Relaxed structures: P-3m1 Ti2O(10-10) on Fm-3m CdO(100)

5 cells of Ti2O(10-10) on 6 of CdO(100), with [0001] along [001]; the film is strained by −2.2% and −4.2% in the plane and +2.6% along its normal. The learned potential PET-MAD placed the film on the substrate, for up to three pairs of terminations. DFT then relaxed up to 6 Å on each side of the interface, with the rest of the substrate held and the rest of the film rigid, and the same atoms of each slab alone.

The interface (60 Cd, 85 O and 50 Ti atoms), relaxed in r2SCAN+rVV10:
195
Lattice="3.3274 3.3274 0 -9.9822 9.9822 0 0 0 50.4" pbc="T T F"
O 0 3.326 7.425
O 3.327 3.326 7.425
Cd -1.663 4.989 7.433
Cd 1.665 4.989 7.433
O -3.328 6.654 7.425
O 0 6.654 7.425
Cd -4.99 8.317 7.433
Cd -1.663 8.317 7.433
O -6.655 9.981 7.425
O -3.328 9.981 7.425
Cd -8.318 11.644 7.433
Cd -4.99 11.644 7.433
O 1.66 1.662 9.769
Cd -0.003 3.325 9.756
Cd 3.325 3.325 9.756
O -1.668 4.989 9.769
O 1.66 4.989 9.769
Cd -3.33 6.652 9.756
Cd -0.003 6.652 9.756
O -4.995 8.317 9.769
O -1.668 8.317 9.769
Cd -6.657 9.98 9.756
Cd -3.33 9.98 9.756
O -4.995 11.644 9.769
O 0 0 12.097
Cd -1.664 1.664 12.097
Cd 1.664 1.664 12.097
O -3.327 3.327 12.097
O 0 3.327 12.097
Cd -4.991 4.991 12.097
Cd -1.664 4.991 12.097
O -6.655 6.655 12.097
O -3.327 6.655 12.097
Cd -8.318 8.319 12.097
Cd -4.991 8.319 12.097
O -6.655 9.982 12.097
Cd 0 0 14.45
O -1.664 1.664 14.45
O 1.664 1.664 14.45
Cd -3.327 3.327 14.45
Cd 0 3.327 14.45
O -4.991 4.991 14.45
O -1.664 4.991 14.45
Cd -6.655 6.655 14.45
Cd -3.327 6.655 14.45
O -8.318 8.319 14.45
O -4.991 8.319 14.45
Cd -6.655 9.982 14.45
O 0 0 16.802
Cd -1.664 1.664 16.802
Cd 1.664 1.664 16.802
O -3.327 3.327 16.802
O 0 3.327 16.802
Cd -4.991 4.991 16.802
Cd -1.664 4.991 16.802
O -6.655 6.655 16.802
O -3.327 6.655 16.802
Cd -8.318 8.319 16.802
Cd -4.991 8.319 16.802
O -6.655 9.982 16.802
Cd 0 0 19.155
O -1.664 1.664 19.155
O 1.664 1.664 19.155
Cd -3.327 3.327 19.155
Cd 0 3.327 19.155
O -4.991 4.991 19.155
O -1.664 4.991 19.155
Cd -6.655 6.655 19.155
Cd -3.327 6.655 19.155
O -8.318 8.319 19.155
O -4.991 8.319 19.155
Cd -6.655 9.982 19.155
O 0 0 21.508
Cd -1.664 1.664 21.508
Cd 1.664 1.664 21.508
O -3.327 3.327 21.508
O 0 3.327 21.508
Cd -4.991 4.991 21.508
Cd -1.664 4.991 21.508
O -6.655 6.655 21.508
O -3.327 6.655 21.508
Cd -8.318 8.319 21.508
Cd -4.991 8.319 21.508
O -6.655 9.982 21.508
Cd 0 0 23.861
O -1.664 1.664 23.861
O 1.664 1.664 23.861
Cd -3.327 3.327 23.861
Cd 0 3.327 23.861
O -4.991 4.991 23.861
O -1.664 4.991 23.861
Cd -6.655 6.655 23.861
Cd -3.327 6.655 23.861
O -8.318 8.319 23.861
O -4.991 8.319 23.861
Cd -6.655 9.982 23.861
Cd -8.298 8.371 26.134
Cd -1.7 1.7 26.162
Cd 1.655 1.695 26.153
O 0.012 3.353 26.189
Cd -1.687 4.987 26.244
O -0.028 6.616 26.195
Cd -1.671 8.266 26.17
Cd -4.911 8.359 26.188
O -6.615 10.017 26.186
O 0.009 0.03 26.276
O -3.351 6.664 26.281
O -6.599 6.751 26.351
Cd -6.7 10.159 28.417
Cd 0.137 2.903 28.481
Cd -3.859 6.234 28.576
O -4.406 8.482 28.595
Cd -7.002 7.331 28.703
Cd -6.675 13.048 28.756
Cd -2.376 3.949 29.083
O -0.786 6.481 30.346
Ti -4.907 8.489 30.325
O 1.233 4.601 30.44
O -8.551 11.007 30.532
Ti -2.47 6.661 31.137
Ti -6.696 10.882 31.083
Ti 1.341 2.85 31.178
Ti -0.588 4.734 31.232
O -3.376 8.285 31.509
O -5.133 9.969 31.614
Ti -1.337 2.118 32.006
Ti -3.316 4.077 31.997
Ti -9.37 9.995 31.954
Ti -5.311 6.102 32.061
Ti -7.314 8.081 32.091
O 0.538 1.954 32.928
O -3.462 5.955 32.883
O -7.451 9.95 32.864
O -1.451 3.957 32.954
O -5.477 7.903 33.034
Ti -1.542 5.875 33.741
Ti -3.542 7.878 33.705
Ti -5.52 9.852 33.709
Ti 0.477 3.888 33.775
Ti -7.529 11.848 33.767
Ti -0.311 1.103 34.631
Ti -2.308 3.111 34.657
Ti -4.309 5.098 34.651
Ti -6.332 7.064 34.666
Ti -8.313 9.083 34.651
O -0.404 3.007 35.504
O -2.409 5.022 35.496
O -4.393 7.018 35.476
O -6.389 9.002 35.477
O -8.387 10.986 35.486
Ti -2.492 6.93 36.339
Ti -6.475 10.903 36.347
Ti 1.503 2.922 36.356
Ti -0.497 4.923 36.35
Ti -4.492 8.91 36.352
Ti -1.27 2.138 37.244
Ti -3.267 4.135 37.244
Ti -5.263 6.131 37.244
Ti -7.259 8.127 37.244
Ti -9.256 10.124 37.244
O 0.611 2.044 38.101
O -1.385 4.041 38.101
O -3.382 6.037 38.101
O -5.378 8.034 38.101
O -7.375 10.03 38.101
Ti 0.521 3.956 38.958
Ti -1.476 5.952 38.958
Ti -3.472 7.949 38.958
Ti -5.469 9.945 38.958
Ti -7.465 11.941 38.958
Ti -0.24 1.19 39.83
Ti -2.237 3.186 39.83
Ti -4.233 5.183 39.83
Ti -6.23 7.179 39.83
Ti -8.226 9.175 39.83
O -0.325 3.105 40.707
O -2.321 5.101 40.707
O -4.318 7.098 40.707
O -6.314 9.094 40.707
O -8.31 11.091 40.707
Ti 1.59 3.032 41.655
Ti -0.407 5.028 41.655
Ti -2.403 7.024 41.655
Ti -4.399 9.021 41.655
Ti -6.396 11.017 41.655
Ti -1.127 2.307 42.422
Ti -3.123 4.304 42.422
Ti -5.119 6.3 42.422
Ti -7.116 8.297 42.422
Ti -9.112 10.293 42.422
O 0.659 2.095 43.103
O -1.337 4.091 43.103
O -3.334 6.087 43.103
O -5.33 8.084 43.103
O -7.327 10.08 43.103

The strained slab of P-3m1 Ti2O(10-10) alone (25 O and 50 Ti atoms), relaxed in r2SCAN+rVV10:
75
Lattice="3.3274 3.3274 0 -9.9822 9.9822 0 0 0 25.6" pbc="T T F"
Ti 1.275 2.825 6.836
Ti -0.721 4.822 6.836
Ti -2.718 6.818 6.836
Ti -4.714 8.814 6.836
Ti -6.711 10.81 6.836
Ti -1.455 2.091 7.731
Ti -3.451 4.088 7.731
Ti -5.447 6.084 7.731
Ti -7.444 8.08 7.731
Ti -9.44 10.077 7.731
O 0.465 2.015 8.552
O -1.531 4.012 8.552
O -3.527 6.008 8.552
O -5.524 8.004 8.552
O -7.52 10.001 8.552
Ti 0.388 3.935 9.407
Ti -1.608 5.931 9.407
Ti -3.605 7.928 9.407
Ti -5.601 9.924 9.407
Ti -7.598 11.92 9.407
Ti -0.385 1.163 10.334
Ti -2.382 3.16 10.334
Ti -4.378 5.156 10.334
Ti -6.374 7.152 10.334
Ti -8.371 9.149 10.334
O -0.475 3.071 11.158
O -2.472 5.067 11.158
O -4.468 7.064 11.158
O -6.465 9.06 11.157
O -8.461 11.057 11.158
Ti 1.428 2.981 12.014
Ti -0.568 4.978 12.014
Ti -2.565 6.974 12.014
Ti -4.561 8.971 12.014
Ti -6.557 10.967 12.014
Ti -1.342 2.195 12.917
Ti -3.339 4.191 12.917
Ti -5.335 6.188 12.917
Ti -7.332 8.184 12.917
Ti -9.328 10.181 12.917
O 0.539 2.101 13.774
O -1.457 4.098 13.774
O -3.454 6.094 13.774
O -5.45 8.091 13.774
O -7.447 10.087 13.774
Ti 0.449 4.013 14.631
Ti -1.548 6.009 14.631
Ti -3.544 8.005 14.631
Ti -5.541 10.002 14.631
Ti -7.537 11.998 14.631
Ti -0.313 1.246 15.503
Ti -2.309 3.243 15.503
Ti -4.306 5.239 15.503
Ti -6.302 7.236 15.503
Ti -8.298 9.232 15.503
O -0.397 3.162 16.379
O -2.393 5.158 16.379
O -4.39 7.155 16.379
O -6.386 9.151 16.379
O -8.383 11.148 16.379
Ti 1.518 3.088 17.328
Ti -0.479 5.085 17.328
Ti -2.475 7.081 17.328
Ti -4.472 9.078 17.328
Ti -6.468 11.074 17.328
Ti -1.199 2.364 18.094
Ti -3.195 4.361 18.094
Ti -5.192 6.357 18.094
Ti -7.188 8.353 18.094
Ti -9.184 10.35 18.094
O 0.587 2.151 18.775
O -1.409 4.148 18.775
O -3.406 6.144 18.775
O -5.402 8.141 18.775
O -7.399 10.137 18.775
